Relaxed point defects in Zn4Ta2O9 (P-3c1)

Each is one defect in a periodic cell, named by the atoms that it adds and removes. Nearby atoms may have rearranged, and its site needn't be the most stable one. Unless it was free, the lattice is the bulk crystal's, which may come from another functional.

Cr in place of one Zn atom (CrO72Ta16Zn31, charge -2, atomic moments summing to 3.5 μB), relaxed in r2SCAN:
120
Lattice="10.3434 0 0 5.1717 8.9576 0 0 0 14.153" pbc="T T T"
Zn 5.178 2.988 0.231
Cr 10.359 2.978 0.168
Zn 7.756 7.463 0.241
Zn 12.932 7.464 0.24
O 3.454 0.093 1.202
O 8.616 0.11 1.195
O 0.974 1.413 1.22
O 6.114 1.439 1.209
O 3.365 2.942 1.187
O 8.518 2.945 1.193
O 6.032 4.582 1.193
O 11.204 4.56 1.191
O 3.529 5.916 1.202
O 8.716 5.92 1.194
O 5.936 7.409 1.196
O 11.114 7.417 1.193
Ta 7.756 4.472 1.999
Ta 12.922 4.469 2.001
Ta 5.173 8.954 2.01
Ta 10.345 8.953 2.003
Zn 2.58 1.487 2.8
Zn 7.758 1.491 2.795
Zn 5.17 5.97 2.789
Zn 10.341 5.969 2.788
O 4.422 1.286 3.541
O 9.598 1.285 3.549
O 7.014 3.186 3.545
O 12.184 3.191 3.541
O 4.064 4.483 3.543
O 9.239 4.481 3.541
O 7.008 5.765 3.546
O 12.18 5.763 3.544
O 9.601 7.667 3.542
O 11.828 8.956 3.543
O 4.43 7.667 3.551
O 6.654 8.954 3.557
Zn 5.167 2.987 4.257
Zn 10.339 2.986 4.265
Zn 7.757 7.462 4.266
Zn 12.928 7.463 4.266
Ta 7.752 4.478 5.076
Ta 12.926 4.482 5.082
Ta 5.17 8.954 5.088
Ta 10.341 8.955 5.079
O 5.941 1.534 5.883
O 11.111 1.537 5.889
O 3.526 3.034 5.872
O 8.703 3.037 5.874
O 6.033 4.373 5.878
O 11.207 4.377 5.882
O 8.522 6.014 5.886
O 13.695 6.015 5.892
O 6.114 7.516 5.891
O 11.288 7.515 5.88
O 8.622 8.852 5.884
O 13.793 8.851 5.892
Zn 2.584 1.491 6.844
Zn 7.758 1.493 6.842
Zn 5.172 5.969 6.846
Zn 10.342 5.971 6.845
Zn 5.172 2.982 7.29
Zn 10.342 2.984 7.301
Zn 7.755 7.467 7.307
Zn 12.929 7.466 7.312
O 1.718 0.105 8.275
O 6.892 0.108 8.273
O 4.224 1.442 8.269
O 9.399 1.44 8.278
O 1.813 2.943 8.269
O 6.987 2.944 8.257
O 4.305 4.577 8.25
O 9.478 4.58 8.264
O 6.807 5.92 8.271
O 11.981 5.921 8.277
O 4.402 7.417 8.281
O 9.573 7.421 8.266
Ta -0.001 0 9.085
Ta 5.169 0.001 9.073
Ta 2.596 4.479 9.066
Ta 7.758 4.48 9.066
Zn 2.587 1.492 9.88
Zn 7.754 1.491 9.876
Zn 5.176 5.976 9.885
Zn 10.345 5.974 9.884
O 3.69 0.001 10.61
O 8.855 0.007 10.618
O 5.912 1.292 10.609
O 11.088 1.296 10.619
O 3.335 3.192 10.598
O 8.498 3.19 10.602
O 6.272 4.479 10.604
O 11.452 4.483 10.612
O 3.331 5.769 10.604
O 8.498 5.771 10.599
O 5.923 7.671 10.616
O 11.091 7.673 10.608
Zn 10.34 2.998 11.312
Zn 5.173 2.99 11.359
Zn 7.764 7.468 11.365
Zn 12.93 7.465 11.361
Ta 5.177 0.007 12.149
Ta 2.595 4.483 12.148
Ta 7.749 4.485 12.147
Ta 0.004 0.001 12.156
O 6.81 3.025 12.948
O 4.32 4.384 12.945
O 9.478 4.393 12.92
O 9.396 7.524 12.939
O 4.409 1.536 12.965
O 9.598 1.548 12.984
O 12.014 3.04 12.957
O 6.989 6.017 12.97
O 12.157 6.021 12.963
O 14.567 7.52 12.955
O 6.907 8.853 12.952
O 12.069 8.855 12.951
Zn 2.595 1.486 13.929
Zn 7.757 1.492 13.924
Zn 5.169 5.972 13.927
Zn 10.34 5.975 13.913

Cr in place of one Zn atom (CrO72Ta16Zn31, charge -1, atomic moments summing to 4.3 μB), relaxed in r2SCAN:
120
Lattice="10.3434 0 0 5.1717 8.9576 0 0 0 14.153" pbc="T T T"
Zn 5.178 2.989 0.232
Cr 10.362 2.978 0.158
Zn 7.755 7.462 0.242
Zn 12.931 7.466 0.241
O 3.459 0.093 1.2
O 8.619 0.113 1.194
O 0.98 1.404 1.216
O 6.118 1.437 1.204
O 3.366 2.941 1.192
O 8.533 2.951 1.184
O 11.204 4.54 1.179
O 6.038 4.582 1.192
O 3.523 5.909 1.194
O 8.72 5.918 1.191
O 5.936 7.406 1.199
O 11.115 7.411 1.196
Ta 2.579 4.467 1.995
Ta 7.76 4.474 1.993
Ta 5.175 8.952 2.005
Ta 10.348 8.952 1.998
Zn 2.584 1.485 2.802
Zn 7.758 1.487 2.795
Zn 5.172 5.97 2.79
Zn 10.34 5.972 2.79
O 4.429 1.283 3.54
O 9.601 1.282 3.545
O 1.844 3.192 3.539
O 7.02 3.188 3.538
O 4.062 4.48 3.537
O 9.24 4.479 3.537
O 7.016 5.763 3.542
O 12.183 5.757 3.536
O 9.604 7.672 3.543
O 11.825 8.952 3.543
O 4.432 7.669 3.551
O 6.652 8.953 3.557
Zn 5.172 2.987 4.258
Zn 10.341 2.985 4.267
Zn 7.758 7.463 4.269
Zn 12.929 7.461 4.266
Ta 2.585 4.479 5.08
Ta 7.756 4.479 5.073
Ta 5.17 8.954 5.088
Ta 10.342 8.954 5.081
O 5.941 1.533 5.883
O 11.111 1.535 5.89
O 3.526 3.04 5.88
O 8.702 3.043 5.879
O 6.038 4.373 5.875
O 11.215 4.377 5.885
O 8.523 6.011 5.886
O 13.694 6.012 5.888
O 6.113 7.521 5.898
O 11.286 7.52 5.888
O 8.628 8.853 5.889
O 13.798 8.851 5.894
Zn 2.584 1.492 6.845
Zn 7.758 1.493 6.842
Zn 5.172 5.969 6.844
Zn 10.342 5.97 6.845
Zn 5.172 2.982 7.292
Zn 10.342 2.984 7.302
Zn 7.755 7.466 7.309
Zn 12.929 7.467 7.312
O 1.71 0.104 8.274
O 6.886 0.107 8.272
O 4.224 1.436 8.265
O 9.4 1.435 8.273
O 1.814 2.945 8.271
O 6.986 2.946 8.257
O 4.298 4.578 8.25
O 9.471 4.579 8.261
O 6.806 5.915 8.263
O 11.983 5.915 8.272
O 4.399 7.42 8.285
O 9.573 7.422 8.267
Ta 5.167 0.001 9.073
Ta 10.34 0.001 9.087
Ta 2.592 4.48 9.069
Ta 7.755 4.481 9.066
Zn 2.586 1.492 9.879
Zn 7.752 1.492 9.874
Zn 5.173 5.976 9.882
Zn 10.343 5.973 9.881
O 3.691 0.002 10.612
O 8.857 0.012 10.627
O 5.909 1.288 10.61
O 11.084 1.294 10.622
O 3.329 3.196 10.606
O 8.491 3.194 10.602
O 6.272 4.481 10.605
O 11.454 4.484 10.614
O 3.328 5.764 10.609
O 8.493 5.768 10.597
O 5.916 7.676 10.622
O 11.086 7.675 10.61
Zn 10.335 3.001 11.305
Zn 5.173 2.988 11.359
Zn 7.761 7.467 11.362
Zn 12.929 7.465 11.359
Ta 7.745 4.488 12.148
Ta 0.005 0.003 12.162
Ta 5.176 0.005 12.154
Ta 2.593 4.485 12.154
O 9.475 4.402 12.91
O 9.395 7.527 12.946
O 4.406 1.538 12.964
O 9.606 1.559 12.994
O 6.811 3.029 12.953
O 12.006 3.045 12.967
O 4.312 4.383 12.95
O 6.987 6.02 12.967
O 12.158 6.021 12.961
O 14.568 7.528 12.962
O 6.902 8.854 12.954
O 12.066 8.855 12.955
Zn 2.599 1.484 13.93
Zn 7.755 1.492 13.923
Zn 5.169 5.974 13.926
Zn 10.34 5.976 13.908

Cr in place of one Zn atom (CrO72Ta16Zn31, charge +3, atomic moments summing to 0.9 μB), loosely relaxed in r2SCAN:
120
Lattice="10.3434 0 0 5.1717 8.9576 0 0 0 14.153" pbc="T T T"
Zn 5.136 2.968 0.211
Zn 10.346 2.983 0.227
Zn 7.803 7.438 0.195
Zn 12.915 7.519 0.18
O 3.446 0.088 1.187
O 0.947 1.43 1.211
O 6.104 1.443 1.189
O 8.508 2.926 1.173
O 6.012 4.582 1.209
O 11.208 4.585 1.216
O 3.543 5.947 1.162
O 5.951 7.397 1.162
O 11.123 7.417 1.187
O 8.638 0.125 1.268
O 3.306 2.946 1.296
O 8.717 5.876 1.276
Ta 7.714 4.429 1.974
Ta 12.942 4.573 1.957
Ta 5.217 8.906 1.953
Ta 10.343 8.95 1.98
Zn 2.584 1.483 2.683
Zn 7.752 1.494 2.711
Zn 10.318 5.945 2.728
Zn 5.184 5.951 2.783
O 1.439 0.016 3.531
O 6.645 0.04 3.53
O 4.384 1.26 3.532
O 7.016 3.21 3.543
O 12.183 5.724 3.539
O 9.636 7.649 3.531
O 14.759 7.723 3.545
O 9.639 1.513 3.617
O 11.881 3.126 3.647
O 9.352 4.286 3.59
O 3.987 4.436 3.554
O 7.07 5.75 3.558
Zn 5.157 2.93 4.285
Zn 7.802 7.506 4.275
Zn 12.865 7.496 4.277
Cr 10.343 2.951 4.476
Ta 5.165 0.004 5.078
Ta 7.715 4.509 5.081
Ta 12.956 4.54 5.113
Ta 5.171 8.887 5.083
O 11.041 1.629 5.751
O 3.484 3.04 5.843
O 8.848 3.049 5.763
O 11.146 4.312 5.777
O 13.797 8.878 5.849
O 5.942 1.553 5.866
O 6.047 4.374 5.905
O 8.534 6.006 5.861
O 13.708 6.023 5.923
O 6.11 7.517 5.911
O 11.299 7.515 5.856
O 8.606 8.856 5.86
Zn 2.598 1.501 6.867
Zn 7.758 1.482 6.863
Zn 5.18 5.966 6.946
Zn 10.334 5.984 6.866
Zn 5.176 2.97 7.341
Zn 7.773 7.474 7.342
Zn 12.914 7.476 7.352
Zn 10.346 2.993 7.483
O 1.689 0.13 8.199
O 9.397 1.419 8.23
O 1.835 2.948 8.238
O 7.034 2.957 8.2
O 9.465 4.598 8.243
O 11.984 5.878 8.215
O 6.884 0.11 8.256
O 4.228 1.432 8.253
O 4.305 4.562 8.257
O 6.822 5.926 8.263
O 4.391 7.428 8.262
O 9.583 7.429 8.251
Ta 5.173 0.004 9.07
Ta 2.6 4.484 9.074
Ta 7.75 4.488 9.069
Ta 5.174 8.95 9.066
Zn 2.591 1.496 9.906
Zn 7.755 1.492 9.903
Zn 10.346 5.974 9.91
Zn 5.174 5.974 9.95
O 3.695 0.001 10.61
O 8.87 0.005 10.605
O 5.909 1.285 10.61
O 11.081 1.287 10.598
O 3.327 3.198 10.615
O 8.502 3.199 10.602
O 6.285 4.475 10.601
O 11.453 4.473 10.606
O 8.499 5.759 10.612
O 13.665 5.76 10.606
O 5.921 7.685 10.597
O 11.086 7.678 10.608
Zn 5.175 2.988 11.343
Zn 10.344 2.986 11.341
Zn 7.76 7.466 11.334
Zn 12.93 7.468 11.328
Ta 10.342 0.013 12.148
Ta 5.17 0.005 12.152
Ta 7.775 4.476 12.154
Ta 12.92 4.468 12.156
O 4.397 1.529 12.977
O 9.58 1.535 12.976
O 11.987 3.047 12.989
O 6.801 3.061 12.954
O 4.286 4.363 12.984
O 9.476 4.373 12.977
O 7.007 6.009 12.976
O 12.17 6.011 12.959
O 9.412 7.522 12.968
O 14.565 7.542 12.964
O 6.881 8.843 12.954
O 12.058 8.871 12.96
Zn 5.174 5.973 13.824
Zn 2.578 1.472 13.871
Zn 7.745 1.512 13.867
Zn 10.359 5.971 13.882
